Relaxed structures: P6/mmm NbAu2(10-10) on Pm-3m ZrIr3(111)

2 cells of NbAu2(10-10) on 1 of ZrIr3(111), with [1-21-3] along [10-1]; the film is strained by +3.8% and +2.0% in the plane and −2.1% along its normal. The learned potential PET-MAD placed the film on the substrate, for up to three pairs of terminations. DFT then relaxed up to 6 Å on each side of the interface, with the rest of the substrate held and the rest of the film rigid, and the same atoms of each slab alone.

The interface (12 Au, 18 Ir, 6 Nb and 6 Zr atoms), relaxed in r2SCAN+rVV10:
42
Lattice="5.5759 0 0 -2.7879 4.8288 0 0 0 38.4" pbc="T T F"
Ir 0.003 1.609 7.403
Zr 2.792 1.608 7.399
Ir -1.395 4.023 7.402
Ir 1.392 4.019 7.403
Ir 1.399 0.811 9.614
Ir 4.178 0.807 9.614
Zr -0.005 3.222 9.599
Ir 2.787 3.213 9.614
Zr 0 0 11.895
Ir 2.788 0 11.895
Ir -1.394 2.414 11.895
Ir 1.394 2.414 11.895
Ir 0.001 1.613 14.159
Zr 2.786 1.611 14.166
Ir -1.393 4.023 14.193
Ir 1.391 4.021 14.159
Ir 4.24 0.771 16.42
Zr 0.045 3.192 16.411
Ir 1.404 0.799 16.469
Ir 2.798 3.213 16.469
Ir 2.79 0.026 18.646
Ir 4.158 2.399 18.646
Zr -2.777 4.823 18.764
Ir 1.42 2.4 18.999
Nb 3.438 1.229 20.845
Nb -0.442 3.469 20.787
Au 0.771 1.137 21.771
Au 2.189 3.594 21.761
Au -1.306 2.364 23.272
Au 0.072 4.779 23.272
Nb 2.832 4.719 24.423
Nb 1.523 2.455 24.509
Au -1.299 2.4 25.918
Au 0.095 4.814 25.918
Au 0.791 1.192 27.113
Au 2.185 3.607 27.113
Nb 3.584 1.191 28.508
Nb -0.597 3.605 28.508
Au 0.796 1.189 29.771
Au 2.19 3.604 29.771
Au -1.286 2.413 31.033
Au 0.107 4.827 31.033

The strained slab of P6/mmm NbAu2(10-10) alone (12 Au and 6 Nb atoms), relaxed in r2SCAN+rVV10:
18
Lattice="5.5759 0 0 -2.7879 4.8288 0 0 0 24" pbc="T T F"
Nb 3.546 1.213 6.912
Nb -0.641 3.618 6.912
Au 0.757 1.207 7.723
Au 2.149 3.623 7.729
Au -1.35 2.424 9.291
Au 0.074 4.821 9.289
Nb 0.111 0.089 10.502
Nb 1.403 2.328 10.502
Au 2.848 0.004 11.94
Au -1.333 2.418 11.94
Au 0.757 1.211 13.135
Au 2.151 3.625 13.135
Nb 3.55 1.209 14.53
Nb -0.632 3.623 14.53
Au 0.762 1.207 15.793
Au 2.156 3.622 15.793
Au 2.861 0.016 17.055
Au -1.321 2.431 17.055

The interface (12 Au, 18 Ir, 6 Nb and 6 Zr atoms), relaxed in r2SCAN+rVV10:
42
Lattice="5.5759 0 0 -2.7879 4.8288 0 0 0 38.4" pbc="T T F"
Ir 0.003 1.609 7.331
Zr 2.792 1.608 7.327
Ir -1.395 4.023 7.33
Ir 1.392 4.019 7.33
Ir 1.399 0.811 9.542
Ir 4.178 0.807 9.541
Zr -0.005 3.222 9.526
Ir 2.787 3.213 9.541
Zr 0 0 11.822
Ir 2.788 0 11.822
Ir -1.394 2.414 11.822
Ir 1.394 2.414 11.822
Ir -0.003 1.613 14.087
Zr 2.782 1.612 14.094
Ir -1.398 4.025 14.118
Ir 1.388 4.024 14.087
Zr 0.03 3.2 16.33
Ir 1.39 0.801 16.396
Ir 4.232 0.774 16.351
Ir 2.788 3.222 16.396
Ir 2.78 0.029 18.577
Ir 4.149 2.402 18.577
Zr 2.785 4.828 18.711
Ir 1.412 2.401 18.825
Nb -0.433 3.463 20.718
Nb 3.366 1.269 20.775
Au 0.737 1.132 21.617
Au 2.171 3.615 21.617
Au -1.341 2.38 23.256
Au 0.049 4.789 23.256
Au 0.745 1.167 24.555
Au 2.136 3.577 24.555
Nb 3.533 1.168 25.881
Nb -0.649 3.582 25.881
Au 0.74 1.163 27.221
Au 2.134 3.577 27.221
Au -1.343 2.383 28.433
Au 0.05 4.797 28.433
Nb 1.432 2.369 29.807
Nb -2.75 4.783 29.807
Au -1.355 2.367 31.114
Au 0.039 4.781 31.114

The strained slab of P6/mmm NbAu2(10-10) alone (12 Au and 6 Nb atoms), relaxed in r2SCAN+rVV10:
18
Lattice="5.5759 0 0 -2.7879 4.8288 0 0 0 24" pbc="T T F"
Au -1.373 2.382 6.77
Au 0.021 4.796 6.77
Nb 1.41 2.378 8.085
Nb 2.804 4.792 8.085
Au 4.199 2.378 9.436
Au 0.017 4.792 9.436
Au 0.714 1.169 10.665
Au 2.107 3.584 10.665
Nb 3.5 1.168 12.002
Nb -0.681 3.583 12.002
Au 0.708 1.163 13.341
Au 2.102 3.577 13.341
Au -1.376 2.383 14.554
Au 0.018 4.798 14.554
Nb 1.4 2.369 15.928
Nb 2.794 4.783 15.928
Au 4.189 2.367 17.235
Au 0.007 4.782 17.235
